Relaxed structures from a DFT study of a Ga vacancy near the interface of Al2O3 on GaN(0001)

They can include metastable forms and reference structures, such as a clean host or a free molecule. Learned potentials proposed many of the starting structures, and made any amorphous part.

A periodic cell (Al52Ga74H4N75O79, charge +2, net moment 1 μB), relaxed in r2SCAN:
284
Lattice="11.4785 0 0 -0.4415 11.47 0 -0.3313 -0.3754 23.6772" pbc="T T T"
N 8.727 2.474 0.122
N 2.512 4.021 0.099
N 10.944 4.807 0.145
N 7.852 5.514 0.057
N 0.785 10.106 0.055
N 0.324 1.709 0.21
N 4.734 6.28 0.191
N 6.951 8.571 0.173
N 3.888 9.378 0.209
N 6.519 0.186 0.254
N 1.67 7.083 0.283
N 10.037 7.851 0.309
N 9.142 10.906 0.296
Ga 5.14 1.501 0.683
Ga 2.148 2.209 0.715
Ga 7.339 3.756 0.678
Ga 10.458 3.03 0.775
Ga 4.301 4.481 0.762
Ga 1.214 5.262 0.817
Ga 9.562 6.026 0.815
Ga 6.544 6.764 0.782
Ga 3.469 7.589 0.839
Ga 5.651 9.841 0.841
Ga 2.53 10.643 0.758
Ga 10.952 11.357 0.798
Ga 8.283 0.749 0.851
Ga 0.329 8.382 0.852
Ga 8.673 9.101 0.896
N 5.151 1.458 2.691
N 2.092 2.22 2.704
N 10.478 3.003 2.735
N 7.372 3.755 2.691
N 4.287 4.508 2.735
N 2.509 10.638 2.747
N 8.259 0.716 2.787
N 1.212 5.296 2.772
N 9.597 6.051 2.779
N 6.514 6.808 2.752
N 3.418 7.584 2.793
N 0.339 8.367 2.806
N 8.709 9.113 2.836
N 5.619 9.871 2.791
N 10.924 11.407 2.752
Ga 5.619 3.231 3.34
Ga 6.48 0.206 3.369
Ga 3.404 0.947 3.365
Ga 0.323 1.727 3.357
Ga 8.699 2.512 3.366
Ga 2.529 3.999 3.369
Ga 10.922 4.78 3.39
Ga 7.825 5.522 3.369
Ga 4.749 6.288 3.366
Ga 1.652 7.075 3.417
Ga 10.049 7.832 3.412
Ga 6.936 8.588 3.411
Ga 3.84 9.379 3.396
Ga 0.753 10.157 3.413
Ga 9.151 10.916 3.393
N 6.475 0.199 5.326
N 0.301 1.736 5.331
N 8.704 2.501 5.328
N 5.613 3.226 5.315
N 2.512 4.003 5.342
N 7.843 5.545 5.334
N 4.748 6.3 5.33
N 3.372 0.916 5.367
N 10.923 4.79 5.351
N 1.633 7.095 5.4
N 10.079 7.857 5.4
N 6.944 8.613 5.367
N 3.813 9.381 5.385
N 0.695 10.189 5.405
N 9.136 10.922 5.357
Ga 4.295 4.506 5.931
Ga 11.293 0.005 6.046
Ga 8.231 0.723 5.953
Ga 5.145 1.45 5.963
Ga 2.064 2.219 5.969
Ga 10.461 3.016 5.967
Ga 7.375 3.765 5.954
Ga 1.2 5.288 5.992
Ga 9.604 6.064 5.981
Ga 6.52 6.815 5.958
Ga 3.429 7.565 5.966
Ga 0.353 8.412 6.014
Ga 8.724 9.126 5.967
Ga 5.608 9.893 5.963
Ga 2.453 10.612 6.001
N 8.24 0.705 7.908
N 5.083 1.395 7.919
N 2.016 2.151 7.933
N 10.473 3.002 7.928
N 7.378 3.768 7.911
N 4.289 4.489 7.879
N 9.654 6.112 7.941
N 6.56 6.841 7.907
N 3.459 7.534 7.915
N 8.81 9.164 7.919
N 5.605 9.894 7.918
N 1.204 5.29 7.97
N 0.557 8.583 8.135
N 2.263 10.399 8.125
Ga 0.224 1.606 8.529
Ga 8.7 2.483 8.534
Ga 5.6 3.21 8.515
Ga 2.542 3.959 8.539
Ga 4.804 6.263 8.502
Ga 6.996 8.648 8.523
Ga 9.244 10.988 8.486
Ga 6.479 0.208 8.585
Ga 3.323 0.91 8.626
Ga 10.898 4.776 8.6
Ga 7.86 5.558 8.565
Ga 1.76 7.022 8.634
Ga 10.082 7.887 8.636
Ga 3.905 9.273 8.584
N 1.107 9.773 8.762
N 0.928 9.925 10.18
N 5.629 3.232 10.438
N 4.802 6.298 10.417
N 7.013 8.669 10.447
N 9.255 10.873 10.431
N 6.488 0.251 10.532
N 3.401 0.904 10.541
N 0.339 1.597 10.534
N 8.741 2.446 10.468
N 2.606 3.949 10.488
N 7.832 5.529 10.522
N 3.904 9.331 10.492
N 10.887 4.734 10.566
N 1.738 6.995 10.587
N 10.095 7.756 10.552
Ga 7.393 3.713 11.047
Ga 1.237 5.175 11.029
Ga 10.475 2.91 11.131
Ga 4.383 4.539 11.082
Ga 6.528 6.861 11.079
Ga 3.529 7.554 11.132
Ga 8.788 9.117 11.088
Ga 5.671 9.919 11.109
Ga 8.304 0.665 11.156
Ga 5.139 1.521 11.204
Ga 2.105 2.19 11.159
Ga 2.613 10.583 11.151
Ga -0.498 11.261 11.157
Ga 9.544 6.004 11.299
Ga 0.357 8.162 11.254
H 8.43 0.501 12.676
O 1.15 4.973 12.847
O 6.583 7.391 12.828
O -0.115 10.537 12.842
O 7.312 3.313 12.855
O 4.81 4.79 12.905
O 3.891 7.502 12.917
O 9.084 8.931 12.899
O 5.322 10.008 12.899
O 4.684 1.991 12.968
O 1.825 2.383 12.976
O 2.563 10.761 13.005
O 10.412 2.977 13.054
O 9.038 6.111 13.132
O 0.244 7.774 13.132
Al 8.138 7.653 13.667
Al 5.619 3.321 13.762
Al 0.545 3.523 13.787
Al 5.301 8.395 13.834
Al 8.739 2.895 13.876
Al 4.06 6.053 13.938
Al 0.874 6.32 13.954
Al 4.125 10.906 13.983
Al 10.581 9.115 14.055
Al 1.146 11.074 14.212
Al 2.959 2.331 14.383
O 8.672 1.315 14.709
O -0.258 5.186 14.829
O 2.459 6.17 14.766
O 6.979 8.622 14.843
Al 9.364 5.723 14.922
O 5.58 0.48 14.987
O 0.425 0.729 15.032
O 4.146 3.599 14.972
O 4.252 9.426 14.991
O 3.124 0.645 15.092
O 5.104 6.864 15.072
O 9.676 7.618 15.077
O 9.464 10.236 15.137
O 6.678 2.973 15.216
O 8.986 4.009 15.166
O 0.698 9.576 15.161
Al 10.164 0.49 15.324
O 1.452 3.056 15.296
Al 7.064 1.168 15.583
O 7.546 5.945 15.636
Al 7.994 9.639 15.915
Al 6.523 7.323 16.138
Al 7.474 4.22 16.284
Al 4.559 0.832 16.498
Al 2.442 6.499 16.509
O 7.308 11.096 16.543
Al 0.686 1.963 16.577
Al -0.136 5.087 16.642
Al 4.341 3.957 16.707
Al 4.087 9.164 16.685
O 10.389 1.455 16.771
O 0.746 6.556 16.843
O 2.606 8.222 16.827
O 9.741 5.823 16.932
Al 0.974 9.065 16.851
Al 9.633 7.606 17.031
O 7.989 8.274 17.061
O 6.191 1.432 17.197
O 3.84 2.346 17.246
O 5.926 4.521 17.349
O 3.221 5.201 17.408
O 5.347 8.06 17.36
O 10.759 8.927 17.406
O 0.053 3.56 17.472
O 4.001 10.765 17.467
O 8.532 3.812 17.755
O 1.556 1.357 18.046
Al 9.611 2.453 17.981
Al 7.188 0.358 18.072
O 1.549 9.839 18.445
O 8.545 1.187 18.72
Al 9.064 5.351 18.688
Al 3.304 2.31 18.934
O 9.7 7.215 18.973
Al 5.074 7.684 19.075
Al 10.285 9.333 19.094
Al 1.549 -0.028 19.174
Al 5.889 4.639 19.178
O 2.143 3.662 19.346
O 5.928 10.808 19.256
O -0.618 11.041 19.291
Al 0.324 3.491 19.377
O 10.723 4.971 19.414
Al 2.931 5.316 19.379
O 4.648 6.013 19.413
O 1.671 6.644 19.444
O 3.747 8.826 19.424
O 8.693 10.126 19.372
Al 4.112 10.666 19.375
O 10.601 2.204 19.47
O 3.397 0.608 19.603
Al 1.939 8.452 19.645
Al 9.884 0.522 19.687
O 4.803 3.274 19.657
O 7.533 5.204 19.696
Al -0.202 6.676 19.815
Al 7.123 9.692 19.881
O 6.495 8.104 19.956
O 0.103 8.511 20.071
O 1.58 -0.279 21.133
O 0.532 3.646 21.315
O 3.041 5.14 21.308
O 3.977 10.631 21.341
O 9.328 0.65 21.416
O 6.723 2.096 21.354
Al 5.228 2.95 21.546
O 5.797 4.781 21.546
O 2.029 8.651 21.475
O 3.404 2.294 21.574
O 8.96 3.869 21.59
Al 7.595 5.142 21.643
O 10.767 6.324 21.555
Al 3.157 0.467 21.678
O 8.014 6.93 21.741
O 7.242 9.769 21.653
O 4.82 7.651 21.762
O 10.032 9.275 21.764
Al 0.47 9.602 21.768
Al 8.339 2.147 21.905
Al 2.229 3.649 21.877
Al 10.604 4.53 21.936
Al 6.623 8.081 21.901
Al 4.469 5.904 21.999
Al 3.651 9.011 22.023
Al 8.765 10.493 22.148
Al 9.623 7.538 22.153
H 6.217 -0.222 22.909
H -0.024 1.317 22.865
H 1.338 6.74 22.939
N 3.075 0.523 23.671
N 5.248 2.879 23.671

A periodic cell (Al52Ga74H4N75O79, charge +2, net moment 1 μB), relaxed in r2SCAN:
284
Lattice="11.4785 0 0 -0.4415 11.47 0 -0.3313 -0.3754 23.6772" pbc="T T T"
N 8.758 2.465 0.131
N 2.533 4.014 0.098
N 7.876 5.506 0.058
N 0.81 10.096 0.058
N 6.559 0.183 0.249
N 0.351 1.692 0.223
N 10.967 4.793 0.153
N 4.755 6.274 0.187
N 6.979 8.56 0.167
N 3.917 9.372 0.197
N 1.692 7.073 0.28
N 10.06 7.838 0.314
N 9.174 10.895 0.304
Ga 5.176 1.495 0.674
Ga 2.173 2.203 0.717
Ga 7.369 3.747 0.68
Ga 2.562 10.638 0.744
Ga 10.491 3.015 0.79
Ga 4.323 4.476 0.759
Ga 1.237 5.254 0.822
Ga 9.587 6.013 0.822
Ga 6.567 6.756 0.777
Ga 3.491 7.584 0.831
Ga 5.684 9.836 0.824
Ga 10.984 11.34 0.817
Ga 8.322 0.739 0.865
Ga 0.354 8.371 0.853
Ga 8.7 9.091 0.9
N 5.209 1.456 2.678
N 2.125 2.212 2.708
N 7.42 3.741 2.692
N 4.316 4.503 2.732
N 6.542 6.795 2.747
N 2.569 10.641 2.72
N 8.322 0.698 2.803
N 10.527 2.977 2.755
N 1.24 5.285 2.778
N 9.633 6.032 2.788
N 3.442 7.579 2.783
N 0.372 8.357 2.807
N 8.746 9.1 2.838
N 5.67 9.867 2.771
N 10.983 11.374 2.778
Ga 3.46 0.95 3.344
Ga 5.66 3.235 3.33
Ga 6.534 0.198 3.362
Ga 0.37 1.696 3.383
Ga 8.745 2.497 3.382
Ga 2.56 3.992 3.372
Ga 10.957 4.757 3.407
Ga 7.855 5.512 3.369
Ga 4.773 6.286 3.359
Ga 1.679 7.066 3.418
Ga 10.082 7.818 3.416
Ga 6.971 8.575 3.402
Ga 3.892 9.376 3.368
Ga 0.846 10.132 3.416
Ga 9.208 10.889 3.419
N 6.557 0.197 5.319
N 3.462 0.959 5.323
N 8.762 2.479 5.348
N 5.664 3.256 5.299
N 2.536 4.002 5.345
N 7.866 5.536 5.332
N 4.756 6.309 5.323
N 3.901 9.375 5.333
N 0.361 1.656 5.382
N 10.954 4.744 5.375
N 1.648 7.086 5.404
N 10.104 7.833 5.403
N 6.983 8.591 5.352
N 0.89 10.137 5.407
N 9.238 10.875 5.402
Ga 5.235 1.478 5.929
Ga 4.321 4.515 5.923
Ga 3.44 7.591 5.946
Ga 5.672 9.887 5.944
Ga 8.323 0.691 5.962
Ga 2.122 2.211 5.969
Ga 10.527 2.952 6.001
Ga 7.427 3.753 5.957
Ga 1.225 5.286 6.008
Ga 9.627 6.029 5.978
Ga 6.531 6.802 5.95
Ga 0.365 8.405 6.016
Ga 8.742 9.087 5.989
Ga -0.466 11.33 6.014
Ga 2.652 10.668 6.055
N 8.337 0.664 7.92
N 5.212 1.479 7.875
N 2.106 2.16 7.933
N 7.429 3.743 7.914
N 4.292 4.538 7.871
N 9.618 6.026 7.936
N 6.51 6.815 7.9
N 3.381 7.664 7.898
N 8.704 9.07 7.941
N 5.627 9.914 7.892
N 10.563 2.881 7.972
N 1.196 5.342 7.989
N 0.277 8.644 8.141
N -0.381 11.047 8.148
Ga 3.802 9.503 8.438
Ga 6.526 0.222 8.545
Ga 3.47 0.878 8.491
Ga 5.629 3.265 8.503
Ga 2.56 3.995 8.54
Ga 4.729 6.337 8.488
Ga 6.907 8.611 8.529
Ga 8.748 2.45 8.562
Ga 10.904 4.732 8.602
Ga 7.821 5.534 8.569
Ga 1.675 7.149 8.635
Ga 9.958 7.789 8.642
Ga 9.118 10.816 8.627
Ga 0.406 1.604 8.685
N 0.366 9.95 8.771
N 0.585 10 10.188
N 3.355 0.922 10.449
N 5.589 3.263 10.426
N 4.722 6.338 10.405
N 3.768 9.403 10.388
N 6.441 0.265 10.485
N 8.711 2.448 10.493
N 2.564 3.979 10.488
N 7.765 5.537 10.526
N 6.907 8.675 10.454
N 9.125 10.871 10.544
N 0.311 1.616 10.634
N 10.842 4.741 10.567
N 1.647 7.055 10.58
N 9.975 7.743 10.563
Ga 1.192 5.213 11.015
Ga 5.104 1.529 11.146
Ga 7.353 3.719 11.05
Ga 4.34 4.569 11.073
Ga 6.453 6.869 11.084
Ga 3.45 7.62 11.08
Ga 8.674 9.101 11.141
Ga 5.56 9.949 11.051
Ga 2.501 10.637 11.093
Ga 8.209 0.684 11.206
Ga 2.099 2.215 11.176
Ga 10.44 2.928 11.165
Ga 0.233 8.18 11.25
Ga 10.866 11.282 11.24
Ga 9.478 5.991 11.31
H 8.241 0.575 12.731
O 1.097 5.006 12.833
O 6.532 7.397 12.836
O 5.237 10.042 12.849
O 4.706 1.936 12.922
O 7.281 3.342 12.859
O 4.753 4.789 12.907
O 3.847 7.546 12.868
O 9.021 8.922 12.936
O -0.213 10.564 12.919
O 1.819 2.43 12.994
O 2.475 10.799 12.957
O 10.377 2.996 13.081
O 8.996 6.107 13.147
O 0.183 7.799 13.129
Al 5.58 3.297 13.746
Al 8.081 7.636 13.691
Al 0.509 3.562 13.795
Al 5.249 8.444 13.81
Al 8.695 2.91 13.895
Al 4.023 6.101 13.895
Al 0.834 6.35 13.945
Al 4.062 10.976 13.949
Al 10.527 9.125 14.077
Al 1.093 11.07 14.223
Al 2.879 2.34 14.439
O 8.656 1.327 14.728
O 2.429 6.19 14.741
O -0.28 5.2 14.834
O 6.931 8.644 14.846
Al 9.343 5.733 14.933
O 5.557 0.49 14.992
O 4.125 3.547 14.97
O 4.198 9.472 14.959
O 3.101 0.638 15.07
O 0.406 0.738 15.075
O 5.05 6.9 15.053
O 9.648 7.622 15.093
O 6.664 2.977 15.205
O 8.963 4.023 15.181
O 0.671 9.571 15.174
O 9.432 10.243 15.167
Al 10.139 0.496 15.349
O 1.403 3.073 15.315
Al 7.043 1.174 15.587
O 7.509 5.962 15.623
Al 7.956 9.647 15.927
Al 6.479 7.335 16.124
Al 7.451 4.229 16.281
Al 4.549 0.835 16.503
Al 2.432 6.504 16.49
Al 0.647 1.969 16.603
Al -0.152 5.096 16.649
O 7.28 11.107 16.554
Al 4.326 3.95 16.699
Al 4.063 9.18 16.654
O 10.355 1.461 16.798
O 0.737 6.561 16.843
O 2.593 8.226 16.818
O 9.721 5.831 16.937
Al 0.957 9.057 16.858
Al 9.604 7.616 17.041
O 7.956 8.276 17.063
O 6.174 1.447 17.205
O 3.817 2.343 17.25
O 5.908 4.522 17.341
O 5.319 8.075 17.347
O 3.211 5.203 17.388
O 10.742 8.926 17.417
O 0.037 3.569 17.481
O 3.99 10.767 17.464
O 8.509 3.821 17.76
Al 9.577 2.461 18.005
Al 7.168 0.371 18.082
O 1.53 1.361 18.06
O 1.541 9.837 18.447
O 8.522 1.192 18.746
Al 9.056 5.358 18.693
Al 3.311 2.316 18.95
O 9.689 7.217 18.983
Al 5.07 7.689 19.065
Al 10.282 9.334 19.106
Al 1.545 -0.028 19.18
Al 5.888 4.64 19.173
O 2.145 3.667 19.342
O 5.919 10.808 19.258
O -0.62 11.04 19.308
Al 0.32 3.489 19.378
O 10.718 4.973 19.415
Al 2.928 5.322 19.372
O 4.646 6.014 19.398
O 1.668 6.643 19.44
O 3.743 8.824 19.431
O 8.69 10.13 19.37
Al 4.105 10.662 19.372
O 10.586 2.21 19.48
O 3.394 0.607 19.6
Al 1.937 8.45 19.645
Al 9.878 0.521 19.691
O 4.816 3.269 19.656
O 7.529 5.204 19.7
Al -0.204 6.674 19.817
O 6.495 8.106 19.945
Al 7.121 9.697 19.88
O 0.104 8.506 20.073
O 1.588 -0.282 21.14
O 0.542 3.642 21.314
O 3.049 5.142 21.304
O 3.982 10.629 21.335
O 9.338 0.642 21.425
O 6.742 2.095 21.361
O 5.806 4.777 21.547
O 2.035 8.645 21.475
O 3.417 2.295 21.567
Al 5.246 2.948 21.55
O 8.973 3.866 21.593
Al 7.605 5.135 21.645
O 10.78 6.316 21.559
Al 3.167 0.465 21.678
O 8.027 6.923 21.735
O 7.254 9.764 21.652
O 4.835 7.645 21.756
O 10.042 9.267 21.768
Al 0.481 9.598 21.773
Al 8.358 2.141 21.913
Al 2.241 3.649 21.875
Al 10.616 4.523 21.944
Al 6.638 8.074 21.895
Al 4.479 5.9 21.997
Al 3.664 9.005 22.009
Al 9.636 7.529 22.158
Al 8.779 10.485 22.154
H 6.269 -0.218 22.904
H -0.004 1.292 22.878
H 1.353 6.726 22.936
N 3.104 0.523 23.667
N 5.274 2.876 23.669

A periodic cell (Al52Ga74H4N75O79, charge +2, net moment 1 μB), relaxed in r2SCAN:
284
Lattice="11.4785 0 0 -0.4415 11.47 0 -0.3313 -0.3754 23.6772" pbc="T T T"
N 7.858 5.511 0.043
N 0.788 10.104 0.034
N 8.736 2.472 0.114
N 2.523 4.019 0.07
N 10.949 4.799 0.125
N 6.954 8.566 0.149
N 6.531 0.187 0.224
N 0.328 1.704 0.186
N 4.742 6.279 0.165
N 1.677 7.078 0.247
N 3.898 9.38 0.188
N 10.04 7.847 0.292
N 9.147 10.903 0.283
Ga 5.154 1.499 0.66
Ga 2.15 2.211 0.685
Ga 7.351 3.753 0.671
Ga 4.304 4.486 0.745
Ga 2.538 10.644 0.731
Ga 8.289 0.747 0.84
Ga 10.467 3.025 0.764
Ga 1.22 5.258 0.789
Ga 9.571 6.018 0.797
Ga 6.548 6.763 0.767
Ga 3.474 7.587 0.806
Ga 0.336 8.373 0.823
Ga 5.663 9.844 0.816
Ga 10.957 11.354 0.785
Ga 8.674 9.097 0.874
N 5.173 1.465 2.654
N 2.097 2.229 2.659
N 10.485 2.997 2.719
N 7.38 3.751 2.673
N 4.293 4.512 2.711
N 1.214 5.286 2.736
N 6.514 6.807 2.732
N 3.424 7.581 2.747
N 2.527 10.645 2.704
N 10.937 11.398 2.737
N 8.267 0.714 2.772
N 9.596 6.035 2.75
N 0.34 8.352 2.766
N 8.704 9.109 2.801
N 5.635 9.876 2.756
Ga 3.418 0.966 3.312
Ga 0.34 1.727 3.332
Ga 5.624 3.237 3.321
Ga 2.534 4.002 3.345
Ga 4.747 6.294 3.349
Ga 3.858 9.373 3.347
Ga 6.487 0.206 3.354
Ga 8.708 2.507 3.353
Ga 10.928 4.775 3.372
Ga 7.824 5.52 3.35
Ga 1.662 7.063 3.374
Ga 10.038 7.823 3.366
Ga 6.937 8.588 3.395
Ga 0.78 10.135 3.371
Ga 9.155 10.904 3.371
N 6.484 0.202 5.315
N 3.4 0.971 5.277
N 0.328 1.731 5.299
N 8.714 2.493 5.318
N 5.618 3.248 5.29
N 2.517 4.016 5.315
N 10.922 4.783 5.336
N 7.825 5.541 5.311
N 4.733 6.318 5.313
N 1.645 7.069 5.331
N 10.034 7.833 5.324
N 6.937 8.611 5.348
N 3.845 9.373 5.308
N 0.758 10.135 5.346
N 9.149 10.9 5.329
Ga 11.358 -0.051 5.918
Ga 8.253 0.706 5.934
Ga 5.157 1.474 5.933
Ga 2.087 2.234 5.944
Ga 10.479 2.998 5.945
Ga 7.38 3.761 5.935
Ga 4.293 4.527 5.912
Ga 9.584 6.052 5.949
Ga 6.504 6.816 5.94
Ga 3.407 7.592 5.944
Ga 0.318 8.347 5.933
Ga 8.717 9.108 5.948
Ga 2.527 10.659 5.902
Ga 1.202 5.292 5.974
Ga 5.604 9.89 5.951
N 2.717 10.73 7.827
N 11.2 0.107 7.852
N 8.236 0.697 7.9
N 5.136 1.481 7.894
N 2.08 2.246 7.921
N 10.473 3.004 7.916
N 7.381 3.761 7.893
N 4.288 4.543 7.864
N 9.569 6.049 7.913
N 6.51 6.834 7.895
N 3.394 7.6 7.913
N 0.26 8.134 7.868
N 8.725 9.102 7.914
N 5.592 9.9 7.919
N 1.188 5.297 7.963
Ga 8.699 2.478 8.521
Ga 5.603 3.265 8.497
Ga 2.555 4.025 8.534
Ga 7.805 5.544 8.549
Ga 4.742 6.323 8.488
Ga 6.94 8.627 8.513
Ga 9.098 10.878 8.543
Ga 6.456 0.227 8.553
Ga 3.385 0.997 8.61
Ga 0.338 1.777 8.581
Ga 10.874 4.795 8.57
Ga 1.677 7.077 8.617
Ga 9.993 7.809 8.614
Ga 3.833 9.359 8.574
N 5.589 3.269 10.424
N 4.743 6.353 10.414
N 6.965 8.686 10.45
N 6.425 0.271 10.51
N 8.7 2.467 10.462
N 2.574 4.012 10.497
N 10.845 4.78 10.548
N 7.783 5.543 10.515
N 3.775 9.406 10.518
N 9.145 10.892 10.491
N 3.334 0.928 10.562
N 0.319 1.724 10.565
N 1.652 7.079 10.602
N 10.038 7.77 10.563
Ga 7.349 3.733 11.046
Ga 1.192 5.234 11.022
Ga 11.285 -0.028 11.07
Ga 10.415 2.986 11.133
Ga 4.354 4.584 11.074
Ga 6.484 6.879 11.062
Ga 3.461 7.603 11.134
Ga 8.745 9.118 11.133
Ga 5.606 9.933 11.058
Ga 8.208 0.706 11.169
Ga 5.096 1.555 11.19
Ga 2.103 2.261 11.204
Ga 9.491 6.018 11.289
Ga 0.259 8.155 11.41
Ga 2.561 10.657 11.358
N 0.667 10.078 11.475
H 8.312 0.58 12.693
O 1.076 5.003 12.844
O 6.61 7.364 12.823
O 0.06 10.624 12.81
O 7.288 3.357 12.862
O 4.773 4.792 12.906
O 3.893 7.508 12.919
O 9.138 8.94 12.949
O 5.41 9.953 12.883
O 4.715 2 12.953
O 1.818 2.444 13.024
O 10.357 2.99 13.055
O 9.048 6.117 13.156
O 2.685 10.86 13.215
O 0.207 7.775 13.282
Al 8.153 7.648 13.669
Al 5.59 3.332 13.758
Al 0.477 3.548 13.791
Al 5.346 8.329 13.827
Al 8.69 2.893 13.885
Al 4.039 6.05 13.938
Al 0.847 6.297 14.014
Al 4.298 10.817 13.975
Al 10.569 9.019 14.236
Al 1.257 11.161 14.39
Al 2.866 2.414 14.49
O 8.613 1.304 14.715
O 2.452 6.154 14.775
O -0.297 5.163 14.851
O 7.005 8.585 14.851
O 5.488 0.512 15.017
O 0.349 0.747 14.953
O 4.115 3.624 15.007
Al 9.341 5.7 14.952
O 4.352 9.385 15.012
O 5.119 6.826 15.062
O 9.675 7.601 15.142
O 6.642 2.978 15.223
O 8.963 3.985 15.189
O 0.693 9.632 15.228
O 9.454 10.224 15.188
Al 10.112 0.494 15.322
O 2.963 0.802 15.315
O 1.357 3.113 15.329
Al 7.001 1.176 15.597
O 7.55 5.928 15.662
Al 7.97 9.624 15.95
Al 6.519 7.296 16.153
Al 7.457 4.205 16.307
Al 4.467 0.863 16.54
Al 2.437 6.503 16.515
O 7.244 11.082 16.53
Al 0.648 1.959 16.587
Al 4.337 3.976 16.744
Al -0.142 5.063 16.659
Al 4.097 9.154 16.7
O 10.356 1.456 16.759
O 0.738 6.541 16.821
O 2.599 8.229 16.812
Al 0.975 9.072 16.902
O 9.737 5.802 16.965
Al 9.616 7.584 17.09
O 7.972 8.26 17.091
O 6.148 1.434 17.212
O 3.827 2.393 17.334
O 5.924 4.535 17.375
O 3.216 5.222 17.429
O 5.337 8.029 17.365
O 10.756 8.904 17.434
O 0.024 3.544 17.503
O 3.976 10.758 17.464
O 8.513 3.796 17.776
O 1.477 1.305 18.015
Al 9.598 2.444 17.991
Al 7.156 0.357 18.07
O 1.551 9.835 18.469
O 8.53 1.167 18.706
Al 9.068 5.326 18.709
O 9.696 7.205 18.997
Al 3.401 2.352 19.053
Al 5.073 7.673 19.086
Al 10.274 9.32 19.127
Al 1.532 -0.022 19.173
Al 5.91 4.654 19.209
O 5.91 10.796 19.247
O 8.678 10.118 19.349
O -0.629 11.019 19.321
Al 0.325 3.461 19.385
O 2.156 3.654 19.359
O 10.728 4.957 19.433
Al 2.921 5.325 19.381
O 4.647 6.006 19.43
O 1.664 6.644 19.433
O 3.743 8.814 19.411
Al 4.094 10.657 19.369
O 10.582 2.188 19.479
O 3.392 0.612 19.586
Al 9.868 0.505 19.681
O 4.863 3.277 19.698
O 7.547 5.21 19.71
Al 1.938 8.447 19.658
Al -0.2 6.665 19.826
O 6.504 8.095 19.944
Al 7.113 9.689 19.872
O 0.106 8.497 20.081
O 1.584 -0.277 21.125
O 0.533 3.625 21.308
O 3.038 5.147 21.298
O 3.974 10.628 21.318
O 9.322 0.64 21.408
O 6.736 2.079 21.357
O 3.409 2.295 21.525
O 5.812 4.788 21.543
O 2.034 8.652 21.472
Al 5.261 2.953 21.582
O 8.964 3.863 21.58
O 10.775 6.317 21.557
O 7.236 9.769 21.639
Al 3.158 0.464 21.669
Al 7.607 5.144 21.659
O 8.02 6.931 21.73
O 4.823 7.653 21.737
O 10.023 9.273 21.738
Al 0.471 9.605 21.76
Al 8.351 2.14 21.902
Al 2.233 3.65 21.858
Al 10.607 4.52 21.922
Al 6.628 8.077 21.89
Al 4.475 5.907 21.979
Al 3.659 9.012 22.011
Al 9.627 7.536 22.142
Al 8.759 10.488 22.14
H -0.03 1.308 22.841
H 6.238 -0.216 22.879
H 1.342 6.731 22.903
N 3.086 0.528 23.643
N 5.255 2.882 23.649
